Relaxed point defects in AgY4S2 (R-3m)

Each is one defect in a periodic cell, named by the atoms that it adds and removes. Nearby atoms may have rearranged, and its site needn't be the most stable one. Unless it was free, the lattice is the bulk crystal's, which may come from another functional.

One Y vacancy (Ag7S14Y27, net moment 0.9 μB), relaxed in r2SCAN:
48
Lattice="7.7016 6.6698 0 -9.627 3.3349 0 0 -2.2233 13.4902" pbc="T T T"
Ag -0.028 0.189 0.037
Ag -1.624 3.053 0.019
Ag 1.617 3.059 0.007
Ag -3.811 6.923 0.039
Y 1.949 5.533 1.84
Y -3.872 2.225 1.894
Y -1.904 5.511 1.909
Y -5.795 5.578 1.928
Y -0.086 8.921 2.135
Y 5.852 5.611 2.177
Y 0.005 2.141 2.277
S -3.854 4.443 3.534
S 3.84 4.446 3.585
S 0.017 4.473 3.613
S 1.929 7.764 3.555
S -1.927 7.709 3.739
S -2.001 1.146 3.787
S 1.991 1.116 3.788
Y -5.685 3.293 5.231
Y -1.954 3.432 5.244
Y 1.944 3.405 5.247
Y -3.909 6.612 5.223
Y 0.062 6.648 5.226
Y 3.769 6.635 5.234
Y -5.776 1.134 8.236
Y 1.997 1.138 8.221
Y -1.979 1.172 8.225
Y -3.853 4.435 8.225
Y -0.024 4.417 8.242
Y 3.852 4.469 8.235
Y -1.933 7.735 8.207
S 0.003 0.043 9.694
S -3.876 6.647 9.818
S 0.013 6.645 9.811
S -3.851 0.051 9.868
S -5.747 3.333 9.889
S -1.966 3.339 9.908
S 1.93 3.337 9.856
Y -1.878 -1.107 11.321
Y -7.749 2.211 11.336
Y -1.937 5.628 11.447
Y 3.791 2.192 11.522
Y -0.009 2.264 11.462
Y 1.985 5.55 11.495
Y -3.84 2.221 11.677
Ag -6.081 1.072 13.484
Ag 4.181 4.394 13.469
Ag -0.035 4.645 13.48
